Relaxed surfaces of TlGe2BO6 (I41/a)

Miller indices refer to the conventional cell with roughly a = 12.8 Å, c = 13.4 Å. A slab's termination, or an adsorbate's site, needn't be the most stable one. Unless it was free, the lattice is the bulk crystal's, which may come from another functional.

A (100) slab (16 B, 32 Ge, 96 O and 16 Tl atoms), relaxed in r2SCAN with the first 76 atoms held:
160
Lattice="12.8655 0 0 0 13.4966 0 0 0 27.9595" pbc="T T F"
Ge 5.147 4.381 11.586
Ge 11.579 9.116 11.586
O 5.176 0.4 11.663
O 4.735 2.705 11.688
O 1.481 4.657 11.674
O 7.914 8.84 11.674
O 11.168 10.791 11.688
O 11.608 13.096 11.663
O 6.78 4.817 11.863
O 0.347 8.679 11.863
Ge 8.068 2.285 12.14
Ge 1.636 11.211 12.14
Ge 11.025 1.089 12.344
Tl 11.28 5.002 12.253
O 8.725 6.079 12.282
O 2.292 7.417 12.282
Tl 4.847 8.495 12.253
Ge 4.593 12.408 12.344
Tl 1.727 1.628 12.394
Tl 8.159 11.869 12.394
O 9.262 1.03 12.531
B 5.262 1.602 12.52
O 4.127 5.466 12.498
O 10.56 8.031 12.498
B 11.695 11.895 12.52
O 2.829 12.467 12.531
O 8.749 3.774 12.723
Ge 2.394 5.741 12.694
Ge 8.826 7.755 12.694
O 2.317 9.722 12.723
B 7.893 4.976 12.809
B 1.46 8.521 12.809
O 6.624 1.842 13.001
O 0.191 11.654 13.001
O 4.316 1.443 13.633
O 10.749 12.053 13.633
O 11.887 1.532 13.788
O 5.454 11.965 13.788
O 7.411 5.216 14.171
O 0.979 8.28 14.171
O 2.117 5.305 14.327
O 8.55 8.192 14.327
O 12.674 4.906 14.958
O 6.241 8.59 14.958
B 11.406 1.772 15.15
O 10.549 2.974 15.237
O 4.116 10.523 15.237
B 4.973 11.724 15.15
Ge 4.039 1.007 15.266
Ge 10.472 12.49 15.266
B 1.171 5.146 15.44
O 10.036 5.719 15.429
O 3.603 7.778 15.429
B 7.603 8.35 15.44
O 2.305 1.283 15.461
O 8.738 12.214 15.461
Tl 4.706 5.121 15.565
Ge 8.273 5.659 15.615
Ge 1.84 7.837 15.615
Tl 11.139 8.376 15.565
O 10.574 0.669 15.677
Tl 8.018 1.747 15.706
Tl 1.585 11.75 15.706
O 4.141 12.828 15.677
Ge 11.23 4.463 15.82
Ge 4.797 9.033 15.82
O 12.518 1.931 16.097
O 6.086 11.566 16.097
O 4.951 2.092 16.285
O 1.698 4.043 16.272
O 1.257 6.348 16.296
O 7.69 7.149 16.296
O 8.13 9.453 16.272
O 11.384 11.405 16.285
Ge 1.286 2.367 16.373
Ge 7.719 11.129 16.373
Tl 6.972 4.087 6.901
Tl 0.539 9.409 6.901
O 4.649 4.649 7.18
O 11.082 8.847 7.18
O 6.952 1.697 7.855
O 0.519 11.8 7.855
Ge 4.118 5.486 8.544
O 10.722 6.245 8.535
O 4.289 7.252 8.535
Ge 10.551 8.01 8.544
O 9.799 1.28 8.713
O 12.5 1.591 8.668
O 6.068 11.906 8.668
O 3.366 12.217 8.713
O 10.751 3.93 8.78
O 4.318 9.566 8.78
Tl 4.611 1.841 8.88
O 2.369 5.429 8.914
O 8.801 8.068 8.914
Tl 11.044 11.656 8.88
Ge 8.051 1.203 9.043
B 11.375 5.147 8.957
B 4.942 8.349 8.957
Ge 1.618 12.294 9.043
B 0.862 1.64 9.264
Ge 11.044 2.3 9.335
Ge 4.611 11.196 9.335
B 7.295 11.857 9.264
O 1.59 0.522 9.542
O 8.023 12.975 9.542
O 12.583 5.245 9.622
O 6.15 8.252 9.622
O 1.452 2.822 9.674
O 7.885 10.675 9.674
Ge 1.291 4.555 9.915
O 4.911 4.69 9.89
O 11.344 8.807 9.89
Ge 7.724 8.942 9.915
O 7.801 2.265 10.421
O 1.368 11.232 10.421
O 11.299 2.345 11.091
O 4.866 11.151 11.091
O 7.999 4.403 16.868
O 1.566 9.094 16.868
O 11.498 4.484 17.539
O 5.065 9.013 17.539
Ge 5.142 2.194 18.045
Ge 11.575 11.303 18.045
O 1.522 2.059 18.07
O 7.954 11.438 18.07
O 6.715 1.504 18.338
O 4.98 3.927 18.285
O 11.413 9.57 18.285
O 0.283 11.993 18.338
O 4.842 6.227 18.417
O 11.275 7.27 18.417
Ge 8.254 4.448 18.624
Ge 1.822 9.049 18.624
B 5.57 5.108 18.695
B 12.003 8.388 18.695
Ge 11.248 5.546 18.916
Ge 4.815 7.951 18.916
O 4.064 1.319 19.045
B 7.924 1.601 19.003
B 1.491 11.896 19.003
O 10.497 12.177 19.045
Tl 1.821 4.908 19.079
Tl 8.254 8.589 19.079
O 8.548 2.818 19.18
O 9.5 5.469 19.246
O 3.067 8.028 19.246
O 2.115 10.679 19.18
O 6.798 5.157 19.292
O 0.365 8.339 19.292
O 8.576 0.503 19.424
Ge 2.315 1.262 19.415
Ge 8.748 12.235 19.415
O 2.143 12.993 19.424
O 12.346 5.051 20.105
O 5.913 8.445 20.105
O 1.784 2.099 20.779
O 8.216 11.398 20.779
Tl 12.327 2.661 21.058
Tl 5.894 10.836 21.058
